Relaxed structures from a DFT study of these cases:
- MoOF4 adsorbed on a full inhibitor layer of aniline (bound by aniline + OH* → C6H6N* + H2O; 4.5 per nm²) on amorphous Al2O3 with 7.2 OH per nm²
- the reaction [C6H6N]* + MoOF4 → F* + [C6H6N]MoOF3 at a full inhibitor layer of aniline (bound by aniline + OH* → C6H6N* + H2O; 4.5 per nm²) on amorphous Al2O3 with 7.2 OH per nm²
- the reaction MoOF4 → MoOF3* + F* at a full inhibitor layer of aniline (bound by aniline + OH* → C6H6N* + H2O; 4.5 per nm²) on amorphous Al2O3 with 7.2 OH per nm²
- the reaction O-H* + MoOF4 → O-MoOF3* + HF at a full inhibitor layer of aniline (bound by aniline + OH* → C6H6N* + H2O; 4.5 per nm²) on amorphous Al2O3 with 7.2 OH per nm²
- MoOF4 adsorbed on a full inhibitor layer of aniline (bound by aniline + OH* → C6H6N* + H2O; 4.5 per nm²), less one molecule per cell, on amorphous Al2O3 with 7.2 OH per nm²
- the reaction [C6H6N]* + MoOF4 → F* + [C6H6N]MoOF3 at a full inhibitor layer of aniline (bound by aniline + OH* → C6H6N* + H2O; 4.5 per nm²), less one molecule per cell, on amorphous Al2O3 with 7.2 OH per nm²
- the reaction O-H* + MoOF4 → O-MoOF3* + HF at a full inhibitor layer of aniline (bound by aniline + OH* → C6H6N* + H2O; 4.5 per nm²), less one molecule per cell, on amorphous Al2O3 with 7.2 OH per nm²

They can include metastable forms and reference structures, such as a clean host or a free molecule. Learned potentials proposed many of the starting structures, and made any amorphous part.

A slab (Al36C30F4H39MoN5O57), relaxed in r2SCAN+rVV10 with the first 52 atoms held:
172
Lattice="10.3634 0 0 -0.0736 10.699 0 0 0 32.5" pbc="T T F"
H 0.559 4.656 6
H 9.607 0.713 6.199
H 5.632 10.403 6.731
O 0.467 5.129 6.829
O 9.748 10.666 6.761
H 9.216 6.821 7.071
O 5.081 10.394 7.52
H 5.85 3.325 7.611
H 1.074 0.032 7.696
O 8.667 6.339 7.703
O 9.895 2.857 7.856
O 7.309 9.059 7.923
O 7.394 1.112 8.008
O 5.21 2.731 8.013
O 2.407 3.369 8.13
Al 9.449 4.684 8.081
Al 1.776 5.05 8.104
O 2.843 6.349 8.106
Al 8.641 10.293 8.097
O 1.708 0.529 8.281
Al 1.059 2.227 8.485
Al 5.694 1.061 8.626
O 7.882 4.029 8.639
O 9.609 8.793 8.656
Al 8.473 2.212 8.85
Al 5.698 9.097 8.78
Al 8.071 7.672 8.858
O 3.776 9.044 9.201
Al 3.864 3.176 9.336
O 0.419 4.942 9.326
O 9.387 0.712 9.424
Al 3.141 7.388 9.432
O 4.031 1.361 9.509
O 6.329 7.542 9.528
Al 2.936 10.63 9.5
O 5.972 10.427 9.972
Al 6.879 4.149 10.114
O 0.801 2.328 10.245
O 5.134 4.168 10.174
Al 10.305 8.272 10.16
O 1.593 7.613 10.329
O 9.011 7.104 10.36
O 7.605 2.534 10.503
O 2.728 4.054 10.619
Al 0.226 0.58 10.739
O 4.096 6.629 10.674
Al 0.954 4.024 10.781
O 1.936 10.629 10.955
O 7.274 5.504 11.122
Al 5.875 6.843 11.183
O 9.971 9.604 11.252
Al 4.009 4.947 11.604
Al 5.823 10.09 11.633
Al 8.906 5.947 11.73
O 10.097 4.569 11.974
Al 7.992 1.796 12.09
Al 1.983 7.292 12.084
O 9.714 1.324 12.208
O 6.395 8.457 12.209
O 6.867 0.496 12.574
O 2.5 5.675 12.57
O 5.246 5.957 12.619
O 0.267 7.408 12.645
O 4.364 10.588 12.56
Al 2.512 10.407 12.688
O 4.46 3.569 12.795
Al 10.057 9.095 12.876
O 2.734 8.571 13.034
O 7.56 3.065 13.188
O 2.262 1.442 13.277
O 8.682 5.922 13.549
O 0.805 10.234 13.495
Al 0.372 1.241 13.72
Al 3.514 2.484 13.814
Al 5.974 3.364 13.753
Al 9.808 4.404 13.846
Al 7.092 8.564 13.927
Al 5.558 0.194 14.009
O 8.866 8.551 14.022
Al 2.337 5.415 14.301
Al 5.194 6.191 14.318
O 0.277 2.918 14.367
O 5.101 1.855 14.469
O 0.647 5.573 14.614
Al 10.019 7.074 14.552
O 4.753 9.112 14.655
O 2.661 3.738 14.784
O 6.591 7.132 14.803
H 1.729 3.356 14.899
O 6.061 4.721 14.905
O 3.548 6.573 14.895
Al 3.024 8.397 14.9
O 6.898 10.114 14.864
O 9.483 0.889 15.029
Al 7.689 5.605 15.108
H 0.829 9.067 15.137
O 1.072 8.126 15.193
F 2.634 10.227 15.208
O 8.744 4.171 15.342
H 5.162 9.091 15.531
H 6.914 2.126 15.809
Al 9.376 2.577 15.798
Al 8.19 0.112 15.922
N 8.861 6.753 16.159
H 8.457 7.682 16.305
O 2.886 1.6 16.507
N 7.589 1.832 16.513
H 5.226 2.986 16.812
F 4.92 10.623 16.801
H 5.396 7.159 16.861
N 3.099 8.603 16.928
H 1.189 4.612 17.013
H 2.107 8.453 17.105
Mo 3.162 0.12 17.238
N 0.016 2.264 17.324
N 8.77 9.816 17.305
H 9.782 9.773 17.282
C 9.272 6.369 17.492
H 10.176 1.322 17.645
H 7.941 4.677 17.637
H 0.316 7.961 17.698
F 1.295 10.372 17.705
C 6.993 2.202 17.755
C 5.73 2.796 17.753
C 4.934 7.222 17.839
C 1.352 4.157 17.983
C 3.77 7.968 18.014
H 6.256 9.585 18.09
C 8.646 5.317 18.158
C 10.18 7.147 18.206
C 0.764 2.905 18.254
C 8.324 9.732 18.622
H 2.536 5.761 18.723
H 6.406 5.98 18.768
C 5.099 3.116 18.942
H 4.112 3.551 18.907
C 2.085 4.805 18.95
C 5.508 6.561 18.916
C 6.959 9.638 18.908
F 3.614 0.387 19.004
H 8.614 1.558 19.014
C 7.627 1.987 18.977
C 3.236 8.082 19.304
C 0.988 2.327 19.526
C 8.87 5.094 19.511
H 2.352 8.692 19.452
H 10.279 9.874 19.508
C 0.02 6.937 19.561
H 0.563 1.352 19.738
C 9.216 9.798 19.707
H 8.353 4.282 20
H 0.698 7.575 20.109
C 6.983 2.3 20.167
C 5.714 2.86 20.161
C 2.253 4.25 20.22
C 9.719 5.92 20.227
C 4.951 6.649 20.183
C 6.499 9.651 20.214
C 3.818 7.429 20.378
H 5.432 9.621 20.394
C 1.707 2.999 20.494
H 2.829 4.778 20.969
H 5.414 6.126 21.011
C 8.753 9.784 21.011
H 7.492 2.094 21.102
H 5.204 3.093 21.089
H 9.877 5.762 21.286
C 7.389 9.716 21.279
H 3.381 7.528 21.365
H 1.851 2.543 21.467
H 9.466 9.838 21.828
H 7.027 9.723 22.3

A slab (Al36C30F4H39MoN5O57), relaxed in r2SCAN+rVV10 with the first 52 atoms held:
172
Lattice="10.3634 0 0 -0.0736 10.699 0 0 0 32.5" pbc="T T F"
H 0.559 4.656 6
H 9.607 0.713 6.199
H 5.632 10.403 6.731
O 0.467 5.129 6.829
O 9.748 10.666 6.761
H 9.216 6.821 7.071
O 5.081 10.394 7.52
H 5.85 3.325 7.611
H 1.074 0.032 7.696
O 8.667 6.339 7.703
O 9.895 2.857 7.856
O 7.309 9.059 7.923
O 7.394 1.112 8.008
O 5.21 2.731 8.013
O 2.407 3.369 8.13
Al 9.449 4.684 8.081
Al 1.776 5.05 8.104
O 2.843 6.349 8.106
Al 8.641 10.293 8.097
O 1.708 0.529 8.281
Al 1.059 2.227 8.485
Al 5.694 1.061 8.626
O 7.882 4.029 8.639
O 9.609 8.793 8.656
Al 8.473 2.212 8.85
Al 5.698 9.097 8.78
Al 8.071 7.672 8.858
O 3.776 9.044 9.201
Al 3.864 3.176 9.336
O 0.419 4.942 9.326
O 9.387 0.712 9.424
Al 3.141 7.388 9.432
O 4.031 1.361 9.509
O 6.329 7.542 9.528
Al 2.936 10.63 9.5
O 5.972 10.427 9.972
Al 6.879 4.149 10.114
O 0.801 2.328 10.245
O 5.134 4.168 10.174
Al 10.305 8.272 10.16
O 1.593 7.613 10.329
O 9.011 7.104 10.36
O 7.605 2.534 10.503
O 2.728 4.054 10.619
Al 0.226 0.58 10.739
O 4.096 6.629 10.674
Al 0.954 4.024 10.781
O 1.936 10.629 10.955
O 7.274 5.504 11.122
Al 5.875 6.843 11.183
O 9.971 9.604 11.252
Al 4.009 4.947 11.604
Al 5.818 10.095 11.637
Al 8.906 5.95 11.729
O 10.099 4.573 11.975
Al 7.992 1.797 12.09
Al 1.977 7.292 12.073
O 9.712 1.327 12.21
O 6.391 8.458 12.206
O 6.869 0.498 12.575
O 2.493 5.676 12.561
O 5.249 5.953 12.619
O 0.261 7.41 12.642
O 4.368 10.595 12.578
Al 2.516 10.409 12.71
O 4.451 3.571 12.805
Al 10.041 9.099 12.874
O 2.748 8.559 13.005
O 7.572 3.061 13.203
O 2.247 1.466 13.256
O 0.794 10.235 13.489
O 8.688 5.919 13.552
Al 0.385 1.247 13.71
Al 5.974 3.365 13.745
Al 3.509 2.48 13.838
Al 9.814 4.417 13.843
Al 7.065 8.569 13.934
Al 5.565 0.2 14.028
O 8.852 8.547 14.018
Al 2.339 5.432 14.287
Al 5.206 6.184 14.317
O 0.261 2.922 14.367
O 5.116 1.867 14.466
Al 10.024 7.088 14.541
O 0.651 5.582 14.62
O 4.83 9.056 14.629
O 2.671 3.765 14.787
O 6.611 7.115 14.805
H 1.76 3.377 14.941
O 6.073 4.715 14.907
O 3.56 6.57 14.887
Al 3.061 8.395 14.859
O 6.925 10.131 14.866
F 2.72 10.213 15.012
O 9.512 0.882 15.052
Al 7.696 5.61 15.11
H 0.856 9.08 15.078
O 1.08 8.136 15.17
O 8.76 4.191 15.365
H 5.176 9.101 15.533
H 6.924 2.136 15.803
Al 9.365 2.58 15.755
Al 8.198 0.123 15.931
N 8.87 6.768 16.167
O 2.827 1.62 16.308
H 8.455 7.694 16.293
N 7.609 1.858 16.505
F 5.052 0.004 16.708
H 5.241 3.001 16.802
H 5.424 7.233 16.796
H 1.07 4.665 16.927
N 3.108 8.652 16.862
Mo 3.158 0.174 17.104
H 2.118 8.519 17.061
N 0.038 2.277 17.312
H 9.785 9.84 17.356
N 8.77 9.886 17.364
C 9.3 6.424 17.501
H 10.295 1.307 17.605
C 7.024 2.254 17.743
C 5.76 2.846 17.74
H 8.026 4.693 17.694
H 0.314 8.048 17.661
F 1.274 10.424 17.727
C 4.966 7.302 17.774
C 1.284 4.236 17.898
C 3.795 8.037 17.948
H 6.229 9.782 18.115
C 0.771 2.95 18.203
C 8.713 5.365 18.197
C 10.196 7.238 18.19
H 2.457 5.875 18.586
H 6.465 6.09 18.702
C 8.303 9.819 18.667
C 2.034 4.909 18.826
F 3.573 0.475 18.909
C 5.151 3.209 18.927
H 4.168 3.651 18.888
C 5.559 6.66 18.852
C 6.929 9.78 18.937
H 8.658 1.636 18.999
C 7.673 2.073 18.963
C 3.274 8.161 19.243
H 2.399 8.782 19.392
C 1.068 2.374 19.473
C 0.053 7.063 19.55
C 8.947 5.184 19.555
H 10.255 9.905 19.567
H 0.712 1.372 19.682
C 9.19 9.86 19.762
C 5.781 2.991 20.146
C 2.253 4.362 20.099
H 8.451 4.371 20.066
C 5.011 6.749 20.124
H 0.725 7.727 20.074
C 7.046 2.421 20.153
C 9.778 6.049 20.246
C 6.459 9.808 20.237
C 3.871 7.52 20.317
C 1.773 3.088 20.411
H 5.39 9.825 20.404
H 2.828 4.924 20.825
H 5.488 6.243 20.954
H 7.563 2.237 21.088
H 5.289 3.259 21.074
C 8.712 9.867 21.062
H 9.94 5.926 21.31
H 3.445 7.632 21.309
C 7.343 9.842 21.312
H 1.974 2.653 21.382
H 9.416 9.901 21.886
H 6.971 9.864 22.33

A slab (Al36C24FH33N4O56), relaxed in r2SCAN+rVV10 with the first 52 atoms held:
154
Lattice="10.3634 0 0 -0.0736 10.699 0 0 0 32.5" pbc="T T F"
H 0.559 4.656 6
H 9.607 0.713 6.199
H 5.632 10.403 6.731
O 0.467 5.129 6.829
O 9.748 10.666 6.761
H 9.216 6.821 7.071
O 5.081 10.394 7.52
H 5.85 3.325 7.611
H 1.074 0.032 7.696
O 8.667 6.339 7.703
O 9.895 2.857 7.856
O 7.309 9.059 7.923
O 7.394 1.112 8.008
O 5.21 2.731 8.013
O 2.407 3.369 8.13
Al 9.449 4.684 8.081
Al 1.776 5.05 8.104
O 2.843 6.349 8.106
Al 8.641 10.293 8.097
O 1.708 0.529 8.281
Al 1.059 2.227 8.485
Al 5.694 1.061 8.626
O 7.882 4.029 8.639
O 9.609 8.793 8.656
Al 8.473 2.212 8.85
Al 5.698 9.097 8.78
Al 8.071 7.672 8.858
O 3.776 9.044 9.201
Al 3.864 3.176 9.336
O 0.419 4.942 9.326
O 9.387 0.712 9.424
Al 3.141 7.388 9.432
O 4.031 1.361 9.509
O 6.329 7.542 9.528
Al 2.936 10.63 9.5
O 5.972 10.427 9.972
Al 6.879 4.149 10.114
O 0.801 2.328 10.245
O 5.134 4.168 10.174
Al 10.305 8.272 10.16
O 1.593 7.613 10.329
O 9.011 7.104 10.36
O 7.605 2.534 10.503
O 2.728 4.054 10.619
Al 0.226 0.58 10.739
O 4.096 6.629 10.674
Al 0.954 4.024 10.781
O 1.936 10.629 10.955
O 7.274 5.504 11.122
Al 5.875 6.843 11.183
O 9.971 9.604 11.252
Al 4.009 4.947 11.604
Al 5.871 10.112 11.635
Al 8.899 5.933 11.722
O 10.075 4.55 11.966
Al 8.004 1.81 12.092
Al 1.987 7.273 12.075
O 9.723 1.312 12.212
O 6.371 8.455 12.196
O 4.374 10.538 12.499
O 6.861 0.548 12.58
O 2.492 5.659 12.57
O 5.24 5.958 12.618
O 0.277 7.415 12.657
Al 2.532 10.4 12.679
O 4.49 3.58 12.762
Al 10.099 9.117 12.904
O 2.741 8.542 13.05
O 7.6 3.115 13.17
O 2.308 1.418 13.312
O 8.641 5.916 13.54
O 0.87 10.239 13.534
Al 0.341 1.214 13.747
Al 6 3.378 13.74
Al 3.517 2.534 13.768
Al 9.732 4.335 13.845
Al 7.09 8.533 13.875
Al 5.379 0.234 14.012
O 8.836 8.575 13.974
Al 2.289 5.403 14.304
Al 5.164 6.166 14.322
O 0.25 2.876 14.392
O 5.085 1.918 14.467
Al 9.966 7.03 14.487
O 0.588 5.519 14.554
O 2.618 3.715 14.748
H 1.664 3.333 14.82
O 6.517 7.159 14.778
O 6.632 10.01 14.798
O 6.044 4.718 14.912
O 3.522 6.581 14.872
Al 2.861 8.345 14.906
O 3.937 9.95 14.924
O 9.357 0.855 14.973
Al 7.66 5.605 15.129
O 1.017 8.062 15.129
O 8.694 4.141 15.361
Al 8.027 0.047 15.784
H 6.793 2.176 15.908
Al 9.293 2.524 15.863
H 3.96 10.071 15.887
H 0.868 8.33 16.043
N 8.846 6.771 16.117
H 8.449 7.71 16.259
N 7.5 1.755 16.507
F 2.933 8.529 16.626
H 1.048 4.605 16.678
H 5.886 8.712 16.771
H 4.959 1.216 17.02
N 8.38 9.611 17.145
N 0.023 2.25 17.313
C 9.252 6.381 17.451
H 9.311 9.719 17.533
C 1.497 4.16 17.558
H 0.608 7.693 17.6
H 7.612 5.001 17.71
H 10.171 1.382 17.789
C 6.896 1.681 17.817
H 2.895 5.752 17.831
C 6.235 8.631 17.793
C 5.551 1.325 17.924
C 0.984 2.941 18.023
C -0.038 6.985 18.103
C 7.522 9.076 18.123
C 2.518 4.814 18.228
C 8.48 5.468 18.17
H 4.412 7.751 18.464
C 5.407 8.068 18.756
H 8.66 2.214 18.912
C 7.633 1.882 18.98
H 3.93 0.816 19.218
C 4.97 1.11 19.163
C 1.488 2.455 19.243
C 3.033 4.306 19.416
C 0.259 6.683 19.425
C 8.777 5.161 19.49
C 7.942 8.941 19.452
H 1.085 1.529 19.648
H 8.933 9.285 19.73
C 2.487 3.133 19.926
H 3.834 4.817 19.936
H 1.111 7.159 19.897
H 8.151 4.456 20.021
C 9.853 5.768 20.125
C 5.842 7.925 20.067
C 7.044 1.671 20.222
C 5.72 1.27 20.322
C 7.118 8.366 20.405
H 5.198 7.48 20.816
H 2.855 2.729 20.863
H 7.636 1.819 21.118
H 10.092 5.524 21.153
H 5.273 1.086 21.291
H 7.477 8.266 21.423

A slab (Al36C24F4H34MoN4O58), relaxed in r2SCAN+rVV10 with the first 52 atoms held:
161
Lattice="10.3634 0 0 -0.0736 10.699 0 0 0 30" pbc="T T F"
H 0.559 4.656 6
H 9.607 0.713 6.199
H 5.632 10.403 6.731
O 0.467 5.129 6.829
O 9.748 10.666 6.761
H 9.216 6.821 7.071
O 5.081 10.394 7.52
H 5.85 3.325 7.611
H 1.074 0.032 7.696
O 8.667 6.339 7.703
O 9.895 2.857 7.856
O 7.309 9.059 7.923
O 7.394 1.112 8.008
O 5.21 2.731 8.013
O 2.407 3.369 8.13
Al 9.449 4.684 8.081
Al 1.776 5.05 8.104
O 2.843 6.349 8.106
Al 8.641 10.293 8.097
O 1.708 0.529 8.281
Al 1.059 2.227 8.485
Al 5.694 1.061 8.626
O 7.882 4.029 8.639
O 9.609 8.793 8.656
Al 8.473 2.212 8.85
Al 5.698 9.097 8.78
Al 8.071 7.672 8.858
O 3.776 9.044 9.201
Al 3.864 3.176 9.336
O 0.419 4.942 9.326
O 9.387 0.712 9.424
Al 3.141 7.388 9.432
O 4.031 1.361 9.509
O 6.329 7.542 9.528
Al 2.936 10.63 9.5
O 5.972 10.427 9.972
Al 6.879 4.149 10.114
O 0.801 2.328 10.245
O 5.134 4.168 10.174
Al 10.305 8.272 10.16
O 1.593 7.613 10.329
O 9.011 7.104 10.36
O 7.605 2.534 10.503
O 2.728 4.054 10.619
Al 0.226 0.58 10.739
O 4.096 6.629 10.674
Al 0.954 4.024 10.781
O 1.936 10.629 10.955
O 7.274 5.504 11.122
Al 5.875 6.843 11.183
O 9.971 9.604 11.252
Al 4.009 4.947 11.604
Al 5.873 10.101 11.639
Al 8.89 5.931 11.727
O 10.062 4.543 11.954
Al 8.011 1.802 12.085
Al 2 7.283 12.08
O 9.729 1.303 12.212
O 6.369 8.449 12.227
O 4.38 10.548 12.51
O 6.865 0.542 12.586
O 2.489 5.658 12.561
O 5.246 5.959 12.611
O 0.289 7.434 12.653
Al 2.541 10.395 12.676
O 4.49 3.569 12.757
Al 10.104 9.132 12.899
O 2.744 8.55 13.072
O 7.633 3.096 13.183
O 2.319 1.419 13.34
O 8.629 5.927 13.534
O 0.884 10.239 13.534
Al 0.365 1.218 13.73
Al 6.019 3.391 13.717
Al 3.531 2.54 13.792
Al 9.673 4.356 13.842
Al 7.103 8.503 13.916
Al 5.424 0.228 14.012
O 8.845 8.609 13.964
Al 2.271 5.413 14.296
Al 5.192 6.163 14.314
O 0.225 2.88 14.381
Al 9.954 7.018 14.419
O 5.105 1.914 14.471
O 0.572 5.5 14.529
H 1.66 3.36 14.835
O 2.616 3.726 14.784
O 3.537 6.57 14.836
O 6.684 10.014 14.831
O 6.029 4.704 14.881
O 6.513 7.164 14.869
Al 2.883 8.32 14.947
O 4.052 9.861 14.949
O 9.416 0.846 14.991
O 1.027 8.003 15.16
O 8.675 4.149 15.387
Al 7.625 5.613 15.388
Al 8.105 0.011 15.8
H 6.798 2.067 15.785
Al 9.302 2.53 15.785
O 8.965 6.787 15.949
H 4.304 9.821 15.885
H 1.946 1.427 16.126
H 0.905 7.976 16.12
H 8.716 7.606 16.419
N 7.476 1.717 16.459
H 5.373 3.302 16.922
N 3.014 8.491 16.858
H 3.332 5.825 17.001
F 7.007 5.494 17.138
N 8.593 9.577 17.14
H 4.007 0.669 17.237
C 2 1.414 17.21
H 2.801 9.438 17.166
H 5.996 9.064 17.258
N 10.194 2.501 17.398
H 9.58 9.674 17.367
C 6.96 2.092 17.729
C 2.638 6.23 17.724
C 3.152 0.966 17.837
C 5.857 2.943 17.824
C 2.446 7.626 17.784
C 0.924 1.93 17.967
H 9.642 2.965 18.11
C 6.459 9.214 18.23
C 7.839 9.444 18.308
H 2.141 4.31 18.515
C 1.988 5.381 18.605
H 8.463 1.065 18.846
C 1.616 8.118 18.815
C 7.571 1.666 18.908
H 1.487 9.195 18.908
F 8.547 4.273 18.972
O 8.284 6.915 18.958
C 5.38 3.349 19.071
H 4.502 3.98 19.122
Mo 7.28 5.623 19.121
F 5.536 6.235 19.098
C 3.263 0.937 19.224
H 4.639 8.873 19.291
C 1.047 1.877 19.378
C 5.697 9.088 19.383
C 1.155 5.881 19.6
C 8.428 9.525 19.58
H 4.176 0.593 19.692
C 0.992 7.26 19.707
H 9.498 9.697 19.651
C 2.188 1.387 19.986
H 0.225 2.257 19.978
C 7.076 2.038 20.147
C 5.982 2.889 20.242
H 0.651 5.21 20.285
H 0.356 7.67 20.483
C 6.289 9.177 20.639
C 7.663 9.39 20.725
H 7.566 1.674 21.042
F 7.248 5.464 20.96
H 2.248 1.371 21.069
H 5.597 3.192 21.207
H 5.693 9.06 21.534
H 8.143 9.447 21.696

A slab (Al36C24F4H34MoN4O58), relaxed in r2SCAN+rVV10 with the first 52 atoms held:
161
Lattice="10.3634 0 0 -0.0736 10.699 0 0 0 30" pbc="T T F"
H 0.559 4.656 6
H 9.607 0.713 6.199
H 5.632 10.403 6.731
O 0.467 5.129 6.829
O 9.748 10.666 6.761
H 9.216 6.821 7.071
O 5.081 10.394 7.52
H 5.85 3.325 7.611
H 1.074 0.032 7.696
O 8.667 6.339 7.703
O 9.895 2.857 7.856
O 7.309 9.059 7.923
O 7.394 1.112 8.008
O 5.21 2.731 8.013
O 2.407 3.369 8.13
Al 9.449 4.684 8.081
Al 1.776 5.05 8.104
O 2.843 6.349 8.106
Al 8.641 10.293 8.097
O 1.708 0.529 8.281
Al 1.059 2.227 8.485
Al 5.694 1.061 8.626
O 7.882 4.029 8.639
O 9.609 8.793 8.656
Al 8.473 2.212 8.85
Al 5.698 9.097 8.78
Al 8.071 7.672 8.858
O 3.776 9.044 9.201
Al 3.864 3.176 9.336
O 0.419 4.942 9.326
O 9.387 0.712 9.424
Al 3.141 7.388 9.432
O 4.031 1.361 9.509
O 6.329 7.542 9.528
Al 2.936 10.63 9.5
O 5.972 10.427 9.972
Al 6.879 4.149 10.114
O 0.801 2.328 10.245
O 5.134 4.168 10.174
Al 10.305 8.272 10.16
O 1.593 7.613 10.329
O 9.011 7.104 10.36
O 7.605 2.534 10.503
O 2.728 4.054 10.619
Al 0.226 0.58 10.739
O 4.096 6.629 10.674
Al 0.954 4.024 10.781
O 1.936 10.629 10.955
O 7.274 5.504 11.122
Al 5.875 6.843 11.183
O 9.971 9.604 11.252
Al 4.009 4.947 11.604
Al 5.871 10.109 11.639
Al 8.893 5.917 11.714
O 10.056 4.525 11.947
Al 8.009 1.813 12.091
Al 2.007 7.285 12.072
O 9.724 1.301 12.219
O 6.356 8.452 12.216
O 4.376 10.555 12.509
O 6.853 0.561 12.583
O 2.493 5.662 12.56
O 5.247 5.963 12.623
O 0.294 7.434 12.633
Al 2.54 10.404 12.679
O 4.501 3.585 12.784
Al 10.108 9.134 12.895
O 2.747 8.552 13.065
O 7.644 3.108 13.206
O 2.314 1.429 13.344
O 8.622 5.913 13.506
O 0.887 10.239 13.538
Al 0.35 1.211 13.746
Al 3.53 2.546 13.801
Al 6.028 3.405 13.763
Al 9.626 4.335 13.848
Al 7.093 8.495 13.899
O 8.83 8.61 13.922
Al 5.414 0.236 14.009
Al 2.255 5.413 14.288
Al 5.183 6.165 14.329
O 0.184 2.866 14.407
Al 9.947 6.997 14.36
O 5.104 1.919 14.489
O 0.554 5.476 14.508
H 1.649 3.363 14.847
O 2.6 3.729 14.785
O 6.664 10.005 14.808
O 6.026 4.719 14.944
O 3.52 6.571 14.855
O 6.5 7.172 14.876
Al 2.858 8.324 14.936
O 4.009 9.885 14.944
O 9.409 0.812 15.015
O 1.014 7.979 15.12
O 8.647 4.153 15.427
Al 7.619 5.639 15.449
Al 9.267 2.511 15.811
Al 8.016 10.663 15.798
H 6.764 2.012 15.856
O 8.969 6.822 15.865
H 4.203 9.918 15.893
H 0.88 7.953 16.077
H 1.93 1.496 16.156
H 8.722 7.661 16.308
N 7.473 1.656 16.495
N 2.9 8.553 16.848
H 3.163 5.878 17.024
H 5.847 9.04 17.008
H 5.486 3.335 17.067
N 8.489 9.396 17.07
H 2.698 9.513 17.121
C 1.983 1.47 17.24
H 4.006 0.765 17.263
F 7.201 5.731 17.287
N 10.138 2.474 17.434
H 9.457 9.456 17.378
C 6.988 1.98 17.797
C 3.141 1.032 17.864
C 5.937 2.889 17.948
C 2.641 6.335 17.854
C 2.472 7.738 17.876
C 0.89 1.942 18.001
C 6.267 9.046 18.008
H 9.536 2.845 18.16
C 7.66 9.128 18.166
F 9.52 6.665 18.391
H 8.409 0.757 18.84
H 2.314 4.469 18.841
C 7.571 1.432 18.94
C 2.19 5.546 18.899
C 1.86 8.299 19.022
H 4.368 8.919 18.97
Mo 8.06 5.824 19.128
C 5.437 8.972 19.115
H 1.735 9.378 19.072
C 5.475 3.229 19.212
O 8.473 4.228 19.196
C 3.246 0.978 19.251
H 4.663 3.939 19.307
C 1.01 1.872 19.411
C 8.181 8.987 19.464
H 9.258 9.006 19.602
H 4.161 0.639 19.716
F 6.316 6.093 19.66
C 2.159 1.397 20.015
H 0.176 2.218 20.014
C 1.59 6.116 20.018
C 1.442 7.502 20.071
C 7.094 1.763 20.2
C 6.05 2.668 20.346
C 5.959 8.94 20.404
C 7.336 8.917 20.567
H 1.241 5.495 20.834
F 8.676 6.308 20.805
H 0.976 7.96 20.937
H 7.556 1.315 21.072
H 2.216 1.362 21.097
H 5.683 2.932 21.331
H 5.299 8.88 21.26
H 7.77 8.83 21.556
